Relaxed structures: P4/mbm Hf3Ge2(100) on Cmcm TiSi2(010)

1 cell of Hf3Ge2(100) on 2 of TiSi2(010), with [001] along [001]; the film is strained by −0.6% and −3.3% in the plane and +1.7% along its normal. The learned potential PET-MAD placed the film on the substrate, for up to three pairs of terminations. DFT then relaxed up to 6 Å on each side of the interface, with the rest of the substrate held and the rest of the film rigid, and the same atoms of each slab alone.

The interface (8 Ge, 12 Hf, 16 Si and 8 Ti atoms), relaxed in r2SCAN+rVV10:
44
Lattice="0 3.5634 0 -7.0448 0 0 0 0 40.32" pbc="T T F"
Si -3.527 0.892 6.878
Si -0.005 0.892 6.878
Si -5.285 2.679 6.893
Si -1.763 2.679 6.893
Ti -5.286 0.892 8.908
Ti -1.764 0.892 8.908
Si -3.525 2.674 9.394
Si -0.003 2.674 9.394
Si -3.523 0.89 11.012
Si 0 0.89 11.012
Ti -5.284 2.673 11.631
Ti -1.761 2.673 11.631
Si -5.289 0.891 13.621
Si -1.772 0.891 13.616
Si -3.545 2.672 13.621
Si -7.038 2.672 13.65
Ti -7.008 0.89 15.618
Ti -3.565 0.89 15.579
Si -1.798 2.672 16.096
Si -5.242 2.672 16.524
Si -1.895 0.89 17.66
Ti -0.064 2.671 18.165
Ti -3.56 2.671 18.654
Si -5.521 0.889 19.143
Hf -1.091 0.889 20.186
Ge -3.752 0.889 20.899
Hf -5.842 2.671 21.312
Hf -2.376 2.671 22.457
Ge -0.209 0.889 22.787
Hf -4.646 0.89 23.682
Ge -2.056 0.889 24.625
Hf -6.969 2.671 24.907
Hf -3.45 2.672 26.089
Ge -5.566 0.89 26.333
Hf -1.113 0.884 27.286
Ge -3.708 0.891 28.238
Hf -5.827 2.671 28.482
Hf -2.294 2.671 29.705
Ge -0.184 0.889 29.947
Hf -4.63 0.889 30.843
Ge -2.028 0.887 31.895
Hf -6.923 2.67 32.093
Hf -3.606 2.668 33.117
Ge -5.514 0.886 33.539

The strained slab of P4/mbm Hf3Ge2(100) alone (8 Ge and 12 Hf atoms), relaxed in r2SCAN+rVV10:
20
Lattice="0 3.5634 0 -7.0448 0 0 0 0 26.88" pbc="T T F"
Hf -1.174 0.889 6.796
Ge -3.825 0.89 7.504
Hf -5.876 2.671 7.862
Hf -2.396 2.671 9.018
Ge -0.248 0.89 9.318
Hf -4.701 0.89 10.263
Ge -2.097 0.89 11.192
Hf -7.01 2.671 11.455
Hf -3.491 2.672 12.656
Ge -5.607 0.89 12.9
Hf -1.154 0.885 13.853
Ge -3.749 0.892 14.805
Hf -5.868 2.671 15.049
Hf -2.335 2.672 16.272
Ge -0.224 0.89 16.514
Hf -4.67 0.889 17.41
Ge -2.068 0.887 18.462
Hf -6.963 2.671 18.66
Hf -3.646 2.668 19.684
Ge -5.554 0.887 20.106

The interface (8 Ge, 12 Hf, 16 Si and 8 Ti atoms), relaxed in r2SCAN+rVV10:
44
Lattice="0 3.5634 0 -7.0448 0 0 0 0 40.32" pbc="T T F"
Ti -3.526 0.891 7.022
Ti -0.003 0.891 7.022
Si -5.287 2.673 7.205
Si -1.764 2.673 7.205
Si -5.284 0.889 8.933
Si -1.762 0.889 8.933
Ti -3.522 2.67 9.602
Ti 0.001 2.67 9.602
Si -3.522 0.891 11.555
Si 0 0.891 11.555
Si -5.284 2.673 11.562
Si -1.761 2.673 11.562
Ti -5.284 0.891 13.542
Ti -1.761 0.891 13.542
Si -3.523 2.673 14.098
Si -0.009 2.673 14.108
Si -7.043 0.891 15.712
Si -3.537 0.891 15.689
Ti -5.314 2.673 16.27
Ti -1.758 2.673 16.291
Si -1.767 0.891 18.174
Si -3.626 2.673 18.176
Si -5.26 0.891 18.272
Si -6.872 2.673 18.465
Hf -1.898 2.673 20.039
Hf -6.499 0.892 20.798
Ge -4.442 2.673 20.862
Hf -3.028 0.892 22.388
Ge -0.834 2.673 22.537
Hf -5.354 2.674 23.538
Ge -2.753 2.674 24.495
Hf -0.63 0.891 24.72
Hf -4.166 0.893 25.936
Ge -6.282 2.674 26.18
Hf -1.829 2.669 27.132
Ge -4.424 2.676 28.084
Hf -6.543 0.891 28.328
Hf -3.01 0.892 29.552
Ge -0.899 2.673 29.793
Hf -5.345 2.673 30.69
Ge -2.743 2.671 31.741
Hf -0.594 0.891 31.939
Hf -4.322 0.888 32.964
Ge -6.229 2.671 33.385

The interface (8 Ge, 12 Hf, 16 Si and 8 Ti atoms), relaxed in r2SCAN+rVV10:
44
Lattice="0 3.5634 0 -7.0448 0 0 0 0 40.32" pbc="T T F"
Si -5.283 0.889 6.795
Si -1.761 0.889 6.795
Ti -3.522 2.671 7.385
Ti 0 2.671 7.385
Si -7.043 0.893 9.337
Si -3.52 0.893 9.337
Si -5.282 2.675 9.359
Si -1.76 2.675 9.359
Ti -5.284 0.891 11.354
Ti -1.761 0.891 11.354
Si -3.522 2.673 11.926
Si 0 2.673 11.926
Si -3.522 0.891 13.503
Si 0 0.891 13.503
Ti -5.261 2.673 14.114
Ti -1.774 2.673 14.093
Si -1.749 0.891 16.034
Si -7.01 2.673 16.078
Si -3.574 2.673 16.147
Si -5.264 0.891 16.203
Si -1.848 2.673 17.9
Ti -0.015 0.891 18.046
Ti -3.604 0.891 18.332
Si -5.511 2.673 19.196
Hf -1.028 2.673 20.271
Ge -3.688 2.673 20.92
Hf -5.762 0.891 21.309
Hf -2.287 0.892 22.492
Ge -0.122 2.673 22.828
Hf -4.573 2.674 23.708
Ge -1.984 2.674 24.659
Hf -6.893 0.891 24.946
Hf -3.368 0.893 26.126
Ge -5.484 2.674 26.37
Hf -1.031 2.669 27.323
Ge -3.626 2.676 28.275
Hf -5.745 0.891 28.519
Hf -2.212 0.892 29.742
Ge -0.102 2.673 29.984
Hf -4.548 2.673 30.88
Ge -1.946 2.671 31.932
Hf -6.841 0.891 32.13
Hf -3.524 0.888 33.154
Ge -5.431 2.671 33.576
